Relaxed surfaces of BaSr4O5 (P63/mmc)

Miller indices refer to the conventional cell with roughly a = 3.6 Å, c = 30.3 Å. A slab's termination, or an adsorbate's site, needn't be the most stable one. Unless it was free, the lattice is the bulk crystal's, which may come from another functional.

A (1 1 -2 20) slab (18 Ba, 90 O and 72 Sr atoms), relaxed in r2SCAN+rVV10:
180
Lattice="6.342 0 0 0 47.5252 0 0 0 25.3881" pbc="T T F"
Sr 3.547 1.377 8.001
O 2.581 3.713 8.032
Ba 1.399 6.555 7.951
Sr 2.795 25.14 8.001
O 3.761 27.476 8.032
Ba 4.943 30.318 7.951
O 2.188 8.872 8.231
Sr 3.11 11.218 8.184
Sr 5.07 15.86 8.217
Sr 0.759 20.471 8.172
O 1.798 22.784 8.18
O 4.154 32.634 8.231
Sr 3.232 34.981 8.184
Sr 1.272 39.623 8.217
Sr 5.583 44.234 8.172
O 4.544 46.547 8.18
O 4.08 13.521 8.29
O 6.086 18.149 8.303
O 2.262 37.283 8.29
O 0.256 41.912 8.303
Ba 4.493 4.829 9.042
Ba 1.849 28.591 9.042
O 5.402 2.23 9.163
O 5.65 7.287 9.196
Sr 6.205 23.67 9.234
O 0.94 25.992 9.163
O 0.692 31.049 9.196
Sr 0.137 47.433 9.234
Sr 0.168 9.671 9.306
Sr 6.174 33.433 9.306
O 1.197 11.986 9.356
Sr 2.127 14.369 9.356
O 3.187 16.662 9.41
Sr 4.15 19.025 9.379
O 5.236 21.311 9.356
O 5.145 35.749 9.356
Sr 4.215 38.131 9.356
O 3.155 40.425 9.41
Sr 2.192 42.788 9.379
O 1.106 45.074 9.356
O 2.314 0.906 10.09
Ba 1.228 3.366 10.104
O 4.028 24.669 10.09
Ba 5.114 27.129 10.104
Sr 3.052 22.3 10.214
Sr 3.29 46.062 10.214
O 2.31 5.999 10.297
Sr 3.412 8.263 10.294
O 4.31 10.629 10.277
Sr 5.351 12.947 10.291
O 6.273 15.308 10.328
Sr 1.002 17.631 10.333
O 1.964 19.982 10.292
O 4.032 29.762 10.297
Sr 2.93 32.025 10.294
O 2.032 34.391 10.277
Sr 0.991 36.709 10.291
O 0.069 39.07 10.328
Sr 5.34 41.394 10.333
O 4.378 43.745 10.292
O 0.854 23.281 11.444
O 5.488 47.043 11.444
Ba 4.37 2.019 11.535
O 5.357 4.535 11.531
Sr 0.155 6.817 11.516
O 1.113 9.221 11.509
Ba 1.972 25.782 11.535
O 0.985 28.297 11.531
Sr 6.187 30.58 11.516
O 5.229 32.984 11.509
Sr 2.154 11.551 11.598
O 3.096 13.913 11.575
Sr 4.154 16.246 11.643
O 5.14 18.589 11.602
Sr 6.212 20.927 11.606
Sr 4.188 35.313 11.598
O 3.246 37.676 11.575
Sr 2.188 40.009 11.643
O 1.202 42.352 11.602
Sr 0.13 44.69 11.606
Sr 3.301 5.428 12.634
O 4.346 7.802 12.638
Sr 3.041 29.191 12.634
O 1.996 31.565 12.638
Ba 1.244 0.597 12.694
O 2.243 3.095 12.72
Sr 5.359 10.13 12.682
O 0 12.479 12.694
Sr 0.983 14.827 12.706
O 4.099 21.863 12.668
Ba 5.098 24.36 12.694
O 4.099 26.857 12.72
Sr 0.983 33.893 12.682
O 0 36.241 12.694
Sr 5.359 38.59 12.706
O 2.243 45.625 12.668
O 1.996 17.155 12.75
Sr 3.041 19.529 12.755
O 4.346 40.918 12.75
Sr 3.301 43.292 12.755
Sr 2.188 8.711 13.745
Sr 4.154 32.474 13.745
Sr 0.13 4.03 13.782
O 1.202 6.368 13.786
O 3.246 11.044 13.813
Sr 4.188 13.406 13.791
Sr 6.212 27.793 13.782
O 5.14 30.131 13.786
O 3.096 34.807 13.813
Sr 2.154 37.169 13.791
O 5.488 1.676 13.944
O 5.229 15.736 13.879
Sr 6.187 18.14 13.873
O 0.985 20.422 13.857
Ba 1.972 22.938 13.853
O 0.854 25.439 13.944
O 1.113 39.499 13.879
Sr 0.155 41.903 13.873
O 5.357 44.185 13.857
Ba 4.37 46.701 13.853
O 4.378 4.975 15.096
Sr 5.34 7.326 15.055
O 0.069 9.65 15.06
Sr 0.991 12.011 15.097
O 2.032 14.328 15.112
Sr 2.93 16.694 15.095
O 4.032 18.958 15.091
O 1.964 28.738 15.096
Sr 1.002 31.088 15.055
O 6.273 33.412 15.06
Sr 5.351 35.773 15.097
O 4.31 38.091 15.112
Sr 3.412 40.457 15.095
O 2.31 42.721 15.091
Sr 3.29 2.658 15.174
Sr 3.052 26.42 15.174
O 2.314 0.288 15.299
Ba 5.114 21.591 15.284
O 4.028 24.051 15.299
Ba 1.228 45.354 15.284
O 1.106 3.646 16.032
Sr 2.192 5.932 16.009
O 3.155 8.295 15.978
Sr 4.215 10.589 16.032
O 5.145 12.971 16.032
O 5.236 27.409 16.032
Sr 4.15 29.694 16.009
O 3.187 32.058 15.978
Sr 2.127 34.351 16.032
O 1.197 36.733 16.032
Sr 6.174 15.286 16.083
Sr 0.168 39.049 16.083
Sr 0.137 1.287 16.154
O 0.692 17.671 16.193
O 0.94 22.728 16.225
Sr 6.205 25.049 16.154
O 5.65 41.433 16.193
O 5.402 46.49 16.225
Ba 1.849 20.129 16.346
Ba 4.493 43.891 16.346
O 0.256 6.808 17.085
O 2.262 11.437 17.098
O 6.086 30.571 17.085
O 4.08 35.199 17.098
O 4.544 2.173 17.208
Sr 5.583 4.486 17.216
Sr 1.272 9.097 17.171
Sr 3.232 13.739 17.204
O 4.154 16.086 17.157
O 1.798 25.936 17.208
Sr 0.759 28.249 17.216
Sr 5.07 32.86 17.171
Sr 3.11 37.502 17.204
O 2.188 39.848 17.157
Ba 4.943 18.402 17.437
O 3.761 21.244 17.357
Sr 2.795 23.58 17.387
Ba 1.399 42.165 17.437
O 2.581 45.007 17.357
Sr 3.547 47.342 17.387

A (0001) slab (4 Ba, 20 O and 16 Sr atoms), relaxed in r2SCAN+rVV10:
40
Lattice="3.6615 0 0 0 6.342 0 0 0 46.0979" pbc="T T F"
Ba 1.831 0.802 8.199
O 0 1.877 9.456
O 1.831 5.48 9.758
Sr 1.831 3.261 10.871
Sr 0 0.009 11.173
O 0 4.19 12.448
O 1.831 1.117 12.557
Sr 0 2.154 13.965
Sr 1.831 5.284 13.999
O 0 6.334 15.442
O 1.831 3.206 15.478
Sr 1.831 1.072 16.928
Sr 0 4.241 16.951
O 0 2.119 18.412
O 1.831 5.304 18.423
Sr 0 0.013 19.898
Sr 1.831 3.181 19.899
O 1.831 1.071 21.37
O 0 4.235 21.364
Ba 1.831 5.294 23.047
Ba 0 2.123 23.051
O 1.831 1.064 24.733
O 0 4.242 24.728
Sr 0 0.01 26.199
Sr 1.831 3.184 26.2
O 0 2.133 27.674
O 1.831 5.29 27.686
Sr 1.831 1.07 29.147
Sr 0 4.243 29.17
O 0 0.036 30.62
O 1.831 3.163 30.656
Sr 0 2.113 32.099
Sr 1.831 5.325 32.133
O 0 4.288 33.541
O 1.831 1.019 33.65
Sr 1.831 3.18 34.924
Sr 0 0.091 35.227
O 0 2.309 36.34
O 1.831 5.048 36.642
Ba 0 3.973 37.899

A (1 1 -2 20) slab (28 Ba, 140 O and 112 Sr atoms), relaxed in r2SCAN+rVV10 with the first 120 atoms held:
280
Lattice="6.342 0 0 0 47.5252 0 0 0 31.2238" pbc="T T F"
O 2.114 17.182 12.635
Sr 3.171 19.534 12.606
O 4.228 21.88 12.569
O 4.228 40.945 12.635
Sr 3.171 43.297 12.606
O 2.114 45.642 12.569
Ba 1.057 0.597 12.694
Sr 5.285 10.127 12.724
O 0 12.479 12.694
Sr 1.057 14.83 12.664
Ba 5.285 24.36 12.694
Sr 1.057 33.89 12.724
O 0 36.241 12.694
Sr 5.285 38.593 12.664
O 2.114 3.077 12.82
Sr 3.171 5.423 12.782
O 4.228 7.775 12.753
O 4.228 26.84 12.82
Sr 3.171 29.186 12.782
O 2.114 31.537 12.753
O 1.057 20.469 13.736
O 5.285 44.232 13.736
Sr 4.228 13.42 13.832
O 5.285 15.772 13.802
Sr 0 18.124 13.773
Sr 2.114 37.182 13.832
O 1.057 39.535 13.802
Sr 0 41.886 13.773
Sr 0 4.012 13.95
O 1.057 6.364 13.92
Sr 2.114 8.716 13.891
O 3.171 11.068 13.861
Ba 2.114 22.949 13.861
Sr 0 27.775 13.95
O 5.285 30.127 13.92
Sr 4.228 32.479 13.891
O 3.171 34.831 13.861
Ba 4.228 46.712 13.861
O 5.285 1.667 13.987
O 1.057 25.43 13.987
Sr 3.171 16.713 14.94
O 4.228 19.059 14.903
Sr 3.171 40.476 14.94
O 2.114 42.821 14.903
O 0 9.658 15.028
Sr 1.057 12.009 14.999
O 2.114 14.361 14.969
Ba 5.285 21.539 15.028
O 0 33.42 15.028
Sr 5.285 35.772 14.999
O 4.228 38.124 14.969
Ba 1.057 45.302 15.028
Sr 3.171 2.602 15.117
O 4.228 4.954 15.087
Sr 5.285 7.306 15.058
Sr 3.171 26.365 15.117
O 2.114 28.716 15.087
Sr 1.057 31.069 15.058
O 2.114 0.256 15.154
O 4.228 24.019 15.154
O 5.285 12.951 16.137
Sr 0 15.303 16.107
O 1.057 17.648 16.07
O 1.057 36.714 16.137
Sr 0 39.065 16.107
O 5.285 41.411 16.07
Sr 2.114 5.895 16.225
O 3.171 8.247 16.195
Sr 4.228 10.599 16.166
Ba 2.114 20.128 16.195
Sr 4.228 29.658 16.225
O 3.171 32.01 16.195
Sr 2.114 34.361 16.166
Ba 4.228 43.891 16.195
Sr 0 1.191 16.284
O 1.057 3.543 16.254
O 1.057 22.609 16.321
Sr 0 24.954 16.284
O 5.285 27.306 16.254
O 5.285 46.371 16.321
O 4.228 16.238 17.237
O 2.114 40 17.237
Sr 1.057 9.188 17.333
O 2.114 11.54 17.304
Sr 3.171 13.892 17.274
Sr 5.285 32.951 17.333
O 4.228 35.303 17.304
Sr 3.171 37.655 17.274
O 4.228 2.133 17.422
Sr 5.285 4.485 17.392
O 0 6.837 17.363
Ba 5.285 18.718 17.363
O 2.114 25.895 17.422
Sr 1.057 28.248 17.392
O 0 30.599 17.363
Ba 1.057 42.481 17.363
O 4.228 21.198 17.488
Sr 3.171 23.544 17.451
O 2.114 44.961 17.488
Sr 3.171 47.306 17.451
Sr 0 12.482 18.441
O 1.057 14.827 18.404
Sr 0 36.244 18.441
O 5.285 38.59 18.404
O 3.171 5.426 18.53
Sr 4.228 7.778 18.5
O 5.285 10.13 18.471
Ba 2.114 17.307 18.53
O 3.171 29.189 18.53
Sr 2.114 31.541 18.5
O 1.057 33.893 18.471
Ba 4.228 41.07 18.53
O 1.057 0.722 18.589
Sr 2.114 3.074 18.559
Sr 0 22.133 18.618
O 5.285 24.485 18.589
Sr 4.228 26.837 18.559
Sr 0 45.896 18.618
O 1.057 19.788 18.655
O 5.285 43.55 18.655
Sr 3.417 1.449 8.014
Ba 1.316 6.511 8.02
Sr 2.925 25.212 8.014
Ba 5.026 30.273 8.02
O 2.449 3.782 8.096
Sr 5.134 15.813 8.141
Sr 0.874 20.505 8.078
O 1.912 22.836 8.138
O 3.893 27.544 8.096
Sr 1.208 39.575 8.141
Sr 5.468 44.268 8.078
O 4.43 46.598 8.138
Sr 3.097 11.151 8.207
O 6.18 18.141 8.2
Sr 3.245 34.914 8.207
O 0.162 41.904 8.2
O 2.14 8.824 8.302
O 4.111 13.466 8.265
O 4.202 32.586 8.302
O 2.231 37.228 8.265
O 5.277 2.267 9.202
Ba 4.376 4.856 9.162
Sr 6.34 23.71 9.22
O 1.065 26.029 9.202
Ba 1.966 28.619 9.162
Sr 0.002 47.473 9.22
O 5.575 7.261 9.296
Sr 2.175 14.33 9.327
O 3.269 16.64 9.322
Sr 4.261 19.019 9.269
O 5.355 21.332 9.266
O 0.767 31.024 9.296
Sr 4.166 38.092 9.327
O 3.073 40.402 9.322
Sr 2.081 42.782 9.269
O 0.987 45.095 9.266
Sr 0.129 9.633 9.375
O 1.201 11.95 9.372
Sr 6.213 33.396 9.375
O 5.141 35.713 9.372
O 2.182 0.939 10.084
O 4.16 24.701 10.084
Ba 1.105 3.389 10.187
Sr 1.097 17.619 10.22
O 2.08 19.989 10.184
Sr 3.184 22.325 10.158
Ba 5.237 27.151 10.187
Sr 5.245 41.382 10.22
O 4.262 43.752 10.184
Sr 3.158 46.088 10.158
O 4.281 10.597 10.318
Sr 5.361 12.927 10.289
O 6.334 15.291 10.251
O 2.061 34.36 10.318
Sr 0.981 36.689 10.289
O 0.008 39.054 10.251
O 2.209 5.982 10.401
Sr 3.325 8.239 10.391
O 4.133 29.744 10.401
Sr 3.017 32.001 10.391
O 1.02 23.28 11.433
O 5.321 47.042 11.433
Sr 4.247 16.229 11.549
O 5.26 18.586 11.497
Sr 0.009 20.925 11.488
Sr 2.095 39.992 11.549
O 1.082 42.348 11.497
Sr 6.333 44.688 11.488
Ba 4.227 2.031 11.561
Sr 0.072 6.797 11.612
O 1.07 9.196 11.599
Sr 2.147 11.533 11.61
O 3.157 13.888 11.555
Ba 2.115 25.794 11.561
Sr 6.27 30.56 11.612
O 5.272 32.958 11.599
Sr 4.195 35.296 11.61
O 3.185 37.651 11.555
O 5.26 4.517 11.654
O 1.082 28.28 11.654
Sr 1.024 6.371 19.614
O 2.101 8.709 19.625
Sr 3.099 11.108 19.611
O 4.253 13.388 19.569
Sr 5.318 30.134 19.614
O 4.241 32.472 19.625
Sr 3.243 34.87 19.611
O 2.089 37.15 19.569
Sr 5.266 1.676 19.675
O 0.014 4.017 19.668
Ba 5.286 15.874 19.662
Sr 3.18 20.742 19.736
O 2.089 23.082 19.727
Sr 1.076 25.438 19.675
O 6.328 27.779 19.668
Ba 1.056 39.636 19.662
Sr 3.162 44.505 19.736
O 4.253 46.844 19.727
O 4.191 18.388 19.791
O 2.151 42.15 19.791
Sr 6.188 9.666 20.833
O 0.962 11.923 20.823
Sr 0.154 33.429 20.833
O 5.38 35.686 20.823
Sr 4.152 4.978 20.935
O 5.232 7.307 20.906
Sr 2.19 28.741 20.935
O 1.11 31.07 20.906
Sr 2.074 0.285 21.003
O 3.179 2.614 20.973
Ba 2.066 14.516 21.037
O 5.251 21.678 21.04
Sr 4.268 24.048 21.003
O 3.163 26.376 20.973
Ba 4.276 38.279 21.037
O 1.091 45.441 21.04
O 0.989 16.966 21.14
Sr 0.013 19.342 21.066
O 5.353 40.729 21.14
Sr 6.329 43.105 21.066
Sr 3.042 8.272 21.848
Sr 3.3 32.034 21.848
O 6.244 1.265 21.902
Sr 0.995 3.575 21.897
O 1.97 5.955 21.851
O 3.938 10.643 21.928
O 0.098 25.028 21.902
Sr 5.346 27.338 21.897
O 4.372 29.717 21.851
O 2.404 34.406 21.928
O 4.236 15.638 22.022
Sr 3.169 17.957 22.004
O 2.184 20.335 21.958
Sr 1.09 22.648 21.955
O 2.106 39.401 22.022
Sr 3.173 41.72 22.004
O 4.158 44.098 21.958
Sr 5.252 46.411 21.955
Ba 5.137 13.049 22.062
Ba 1.205 36.811 22.062
O 1.031 9.081 22.921
O 5.311 32.844 22.921
O 5.402 4.439 22.959
Sr 0.074 6.754 23.016
O 3.009 23.526 23.024
O 0.94 28.202 22.959
Sr 6.268 30.516 23.016
O 3.333 47.289 23.024
Sr 4.379 2.092 23.083
O 0.722 14.123 23.128
O 5.083 18.832 23.086
Sr 4.045 21.162 23.145
Sr 1.963 25.855 23.083
O 5.62 37.886 23.128
O 1.259 42.594 23.086
Sr 2.297 44.925 23.145
Ba 1.855 11.394 23.204
Sr 6.096 16.456 23.21
Ba 4.487 35.157 23.204
Sr 0.246 40.218 23.21
